Relaxed structures: Im-3m Cr(100) on Fm-3m LaTe(100)

5 cells of Cr(100) on 2 of LaTe(100), with [02-1] along [001]; the film is strained by −2.0% and −2.0% in the plane and +2.2% along its normal. The learned potential PET-MAD placed the film on the substrate, for up to three pairs of terminations. DFT then relaxed up to 6 Å on each side of the interface, with the rest of the substrate held and the rest of the film rigid, and the same atoms of each slab alone.

The interface (Cr40La8Te8), relaxed in r2SCAN+rVV10:
56
Lattice="4.5725 4.5725 0 -4.5725 4.5725 0 0 0 36" pbc="T T F"
Te -4.557 4.565 6.537
Te 0.015 4.565 6.537
La -2.271 2.28 6.95
La -2.271 6.853 6.95
La -4.565 4.566 9.87
La 0.008 4.566 9.87
Te -2.278 2.281 10.025
Te -2.278 6.853 10.025
Te 0.037 4.54 13.128
Te -4.542 4.559 13.131
La -2.24 6.831 13.25
La -2.264 2.267 13.252
La -4.506 4.519 16.389
La 0.063 4.535 16.364
Te -2.216 2.241 16.49
Te -2.228 6.816 16.488
Cr 0.999 2.666 19.021
Cr -1.793 3.592 19.022
Cr 1.927 5.456 19.021
Cr -0.865 6.385 19.021
Cr -4.506 4.525 19.249
Cr 0.068 4.524 20.465
Cr -0.84 1.791 20.552
Cr 2.801 3.616 20.552
Cr -2.665 5.432 20.552
Cr 0.976 7.257 20.552
Cr 0.983 2.698 22.029
Cr -1.757 3.609 22.029
Cr 1.894 5.438 22.029
Cr -0.846 6.349 22.029
Cr -4.504 4.524 22.082
Cr -0.846 1.783 23.525
Cr 2.809 3.609 23.525
Cr 0.069 4.523 23.508
Cr -2.671 5.438 23.525
Cr 0.983 7.263 23.525
Cr 0.984 2.694 25
Cr -1.76 3.608 25
Cr -4.503 4.523 25
Cr 1.898 5.437 25
Cr -0.845 6.352 25
Cr -0.845 1.779 26.508
Cr 2.813 3.608 26.508
Cr 0.069 4.523 26.508
Cr -2.674 5.437 26.508
Cr 0.984 7.266 26.508
Cr 0.984 2.694 28.016
Cr -1.76 3.608 28.016
Cr -4.503 4.523 28.016
Cr 1.898 5.437 28.016
Cr -0.845 6.352 28.016
Cr -0.845 1.779 29.524
Cr 2.813 3.608 29.524
Cr 0.069 4.523 29.524
Cr -2.674 5.437 29.524
Cr 0.984 7.266 29.524

The strained slab of Im-3m Cr(100) alone (Cr40), relaxed in r2SCAN+rVV10:
40
Lattice="4.5725 4.5725 0 -4.5725 4.5725 0 0 0 24" pbc="T T F"
Cr 1.005 2.676 6.777
Cr -1.738 3.591 6.777
Cr -4.482 4.505 6.777
Cr 1.92 5.42 6.777
Cr -0.824 6.334 6.777
Cr -0.824 1.762 8.266
Cr 2.834 3.591 8.266
Cr 0.091 4.505 8.266
Cr -2.653 5.42 8.266
Cr 1.005 7.249 8.266
Cr 1.005 2.676 9.773
Cr -1.738 3.591 9.773
Cr -4.482 4.505 9.773
Cr 1.92 5.42 9.773
Cr -0.824 6.334 9.773
Cr -0.824 1.762 11.264
Cr 2.834 3.591 11.264
Cr 0.091 4.505 11.264
Cr -2.653 5.42 11.264
Cr 1.005 7.249 11.264
Cr 1.005 2.676 12.754
Cr -1.738 3.591 12.754
Cr -4.482 4.505 12.754
Cr 1.92 5.42 12.754
Cr -0.824 6.334 12.754
Cr -0.824 1.762 14.262
Cr 2.834 3.591 14.262
Cr 0.091 4.505 14.262
Cr -2.653 5.42 14.262
Cr 1.005 7.249 14.262
Cr 1.005 2.676 15.769
Cr -1.738 3.591 15.769
Cr -4.482 4.505 15.769
Cr 1.92 5.42 15.769
Cr -0.824 6.334 15.769
Cr -0.824 1.762 17.277
Cr 2.834 3.591 17.277
Cr 0.091 4.505 17.277
Cr -2.653 5.42 17.277
Cr 1.005 7.249 17.277
